Relaxed structures: Ca2Pt2Zn

Superlattices of Ca2Pt2Zn and Ca2Pt2Cd were built with (100) interfaces. Each has n planes of Zn and then n of Cd, and n was varied. Indices refer to the conventional cell of the ordered crystal (Immm). Each stands free: its atoms and lattice relaxed, so the two kinds of layer share one in-plane lattice. The two pure crystals are given unstrained, in the same structure.

Ca2Pt2Zn (Immm), relaxed in r2SCAN:
{"group": "Immm", "cell": {"a": 4.219, "b": 5.688, "c": 8.689}, "sites": [["Ca", "4i", 0, 0, 0.3023], ["Pt", "4g", 0, 0.259, 0], ["Zn", "2b", 0, 0.5, 0.5]]}

Ca2Pt2Zn (Immm), relaxed in PBEsol:
{"group": "Immm", "cell": {"a": 4.205, "b": 5.627, "c": 8.632}, "sites": [["Ca", "4i", 0, 0, 0.3018], ["Pt", "4g", 0, 0.2595, 0], ["Zn", "2b", 0, 0.5, 0.5]]}

Ca2Pt2Zn (Immm), relaxed in HSE06:
{"group": "Immm", "cell": {"a": 4.244, "b": 5.725, "c": 8.723}, "sites": [["Ca", "4i", 0, 0, 0.3025], ["Pt", "4g", 0, 0.2589, 0], ["Zn", "2b", 0, 0.5, 0.5]]}

Ca4Pt4ZnCd (Pmmm), 1 + 1 superlattice, relaxed in PBEsol:
{"group": "Pmmm", "cell": {"a": 4.327, "b": 5.715, "c": 8.55}, "sites": [["Ca", "2q", 0, 0, 0.297], ["Ca", "2t", 0.5, 0.5, 0.1966], ["Cd", "1g", 0, 0.5, 0.5], ["Pt", "2m", 0, 0.2595, 0], ["Pt", "2p", 0.5, 0.2268, 0.5], ["Zn", "1b", 0.5, 0, 0]]}

Ca4Pt4ZnCd (Pmmm), 1 + 1 superlattice, relaxed in HSE06:
{"group": "Pmmm", "cell": {"a": 4.362, "b": 5.802, "c": 8.671}, "sites": [["Ca", "2q", 0, 0, 0.2972], ["Ca", "2t", 0.5, 0.5, 0.1963], ["Cd", "1g", 0, 0.5, 0.5], ["Pt", "2m", 0, 0.2593, 0], ["Pt", "2p", 0.5, 0.2262, 0.5], ["Zn", "1b", 0.5, 0, 0]]}

Ca4Pt4ZnCd (Pmmn), 2 + 2 superlattice, relaxed in PBEsol:
{"group": "Pmmn", "origin": 2, "cell": {"a": 5.697, "b": 8.566, "c": 8.643}, "sites": [["Ca", "4e", 0.25, 0.549, 0.8775], ["Ca", "4e", 0.25, 0.5503, 0.372], ["Cd", "2a", 0.25, 0.25, 0.6241], ["Pt", "4f", 0.0148, 0.75, 0.1143], ["Pt", "4f", 0.0171, 0.75, 0.6359], ["Zn", "2a", 0.25, 0.25, 0.1258]]}

Ca4Pt4ZnCd (Pmmn), 2 + 2 superlattice, relaxed in HSE06:
{"group": "Pmmn", "origin": 2, "cell": {"a": 5.785, "b": 8.688, "c": 8.714}, "sites": [["Ca", "4e", 0.25, 0.5494, 0.8776], ["Ca", "4e", 0.25, 0.5504, 0.3719], ["Cd", "2a", 0.25, 0.25, 0.6239], ["Pt", "4f", 0.0148, 0.75, 0.1146], ["Pt", "4f", 0.0177, 0.75, 0.6356], ["Zn", "2a", 0.25, 0.25, 0.126]]}

Ca2Pt2Cd (Immm), relaxed in HSE06:
{"group": "Immm", "cell": {"a": 4.462, "b": 5.899, "c": 8.574}, "sites": [["Ca", "4i", 0, 0, 0.2992], ["Cd", "2b", 0, 0.5, 0.5], ["Pt", "4g", 0, 0.2734, 0]]}
